Relaxed surfaces of BiAlO3 (R3c)

Miller indices refer to the conventional cell with roughly a = 5.4 Å, c = 13.4 Å. A slab's termination, or an adsorbate's site, needn't be the most stable one. Unless it was free, the lattice is the bulk crystal's, which may come from another functional.

A (01-12) slab (6 Al, 6 Bi and 18 O atoms), relaxed in r2SCAN with the first 10 atoms held:
30
Lattice="5.3726 0 0 0 5.4264 0 0 0 24.0822" pbc="T T F"
O 0.2 2.343 11.048
O 2.487 5.056 11.048
Bi 0 0.079 11.297
Bi 2.686 2.792 11.297
O 3.975 1.157 12.751
O 4.084 3.87 12.751
O 1.198 0.959 13.034
Al 0 2.535 13.009
O 1.488 3.672 13.034
Al 2.686 5.249 13.009
O 4.967 2.319 7.288
O 3.092 5.032 7.288
Bi 5.289 0.113 7.428
Bi 2.77 2.826 7.428
O 1.535 1.287 8.856
O 1.151 4 8.856
O 4.311 0.786 9.246
Al 0.019 2.523 9.177
O 3.748 3.5 9.246
Al 2.667 5.236 9.177
O 5.237 2.435 14.851
O 2.822 5.148 14.851
Bi 0.018 0.097 15.205
Bi 2.668 2.811 15.205
O 1.369 1.223 16.664
Al 5.326 2.631 16.665
O 1.317 3.936 16.664
Al 2.733 5.344 16.665
O 4.096 1.163 16.796
O 3.962 3.876 16.796

A (10-14) slab (8 Al, 8 Bi and 24 O atoms), relaxed in r2SCAN with the first 16 atoms held:
40
Lattice="5.3726 0 0 0 7.6362 0 0 0 25.3118" pbc="T T F"
Bi 2.686 0.018 11
Bi 2.686 3.836 11
Al 0 1.726 11.281
Al 0 5.544 11.281
O 5.173 3.58 11.446
O 0.2 7.398 11.446
O 3.975 1.448 12.656
O 1.398 5.267 12.656
O 1.198 1.729 12.858
O 4.174 5.547 12.858
Bi 0 3.798 13.713
Bi 0 7.616 13.713
Al 2.686 1.688 13.994
Al 2.686 5.506 13.994
O 2.886 3.542 14.159
O 2.487 7.36 14.159
Bi 4.001 3.672 6.692
O 2.876 1.692 7.12
O 3.768 5.714 7.31
O 0.192 2.62 7.589
Bi 4.324 0.403 8.017
Al 1.717 2.287 8.378
O 2.716 3.771 8.507
Al 2.697 5.593 8.78
O 2.406 7.361 8.773
O 4.113 1.397 9.96
O 1.336 5.294 10
O 1.434 1.867 10.09
O 3.886 5.603 10.192
O 1.339 5.277 15.341
O 4.028 1.631 15.361
O 1.475 1.882 15.438
O 3.994 5.387 15.896
Al 0.044 1.709 16.399
Bi 2.859 3.494 16.414
Al 0.193 5.038 16.73
Bi 2.291 7.106 16.822
O 0.296 0.136 17.104
O 5.189 3.326 17.1
O 1.483 5.453 17.857

A (0001) slab (12 Al, 12 Bi and 36 O atoms), relaxed in r2SCAN with the first 26 atoms held:
60
Lattice="5.3726 0 0 0 9.3057 0 0 0 27.8174" pbc="T T F"
O 1.488 0.629 11.682
O 4.084 0.974 11.682
O 2.487 3.05 11.682
O 4.174 5.281 11.682
O 1.398 5.627 11.682
O 5.173 7.703 11.682
Bi 0 3.102 12.194
Bi 2.686 7.755 12.194
Al 2.686 1.551 12.961
Al 0 6.204 12.961
O 1.198 2.18 13.909
O 3.975 2.525 13.909
O 0.2 4.601 13.909
O 3.885 6.832 13.909
O 1.288 7.178 13.909
O 2.886 9.254 13.909
Bi 0 0 14.42
Bi 2.686 4.653 14.42
Al 0 3.102 15.188
Al 2.686 7.755 15.188
O 5.173 1.499 16.135
O 1.488 3.73 16.135
O 4.084 4.076 16.135
O 2.487 6.152 16.135
O 4.174 8.383 16.135
O 1.398 8.729 16.135
O 2.987 8.461 7.125
Bi 4.806 0.211 7.47
O 4.137 2.212 7.47
O 5.129 4.641 7.535
Bi 3.067 4.484 7.609
Al 5.301 3.169 8.673
Al 2.685 7.857 8.728
O 2.874 6.136 9.154
O 0.304 1.51 9.41
O 1.352 3.95 9.493
O 1.22 8.299 9.538
O 4.06 8.743 9.454
O 3.845 3.739 9.575
Bi 2.589 1.627 9.986
Bi 0.079 6.216 9.956
Al 0.015 0.005 10.7
Al 2.681 4.621 10.747
Bi 2.879 1.503 16.388
Bi 0.21 6.133 16.751
Al 2.699 4.429 17.457
Al 5.282 9.251 17.486
O 3.623 0.4 18.182
O 2.793 2.799 18.198
O 1.304 5.167 18.408
O 5.363 7.659 18.357
O 4.005 5.258 18.496
O 0.889 0.826 18.936
Al 2.581 1.392 19.194
Al 0.06 4.816 19.628
Bi 3.699 7.123 19.556
O 0.199 3.298 20.399
O 5.037 6.133 20.735
O 3.252 1.264 20.778
Bi 5.327 1.381 20.892
